Relaxed structures: Cu2Sb with Al on 2 of 8 Sb sites

The cell and atoms relaxed within their starting symmetry. The learned potential PET-MAD chose the sites of any additives.

The crystal (AlCu8Sb3), relaxed in r2SCAN:
{"group": "Amm2", "cell": {"a": 3.895, "b": 7.795, "c": 12.183}, "sites": [["Al", "2a", 0, 0, 0.1052], ["Cu", "2a", 0, 0, 0.3825], ["Cu", "2a", 0, 0, 0.8907], ["Cu", "2b", 0.5, 0, 0.2491], ["Cu", "2b", 0.5, 0, 0.7466], ["Cu", "4d", 0, 0.246, 0.247], ["Cu", "4e", 0.5, 0.2344, 0.1144], ["Sb", "2a", 0, 0, 0.5985], ["Sb", "4e", 0.5, 0.2426, 0.9024]]}
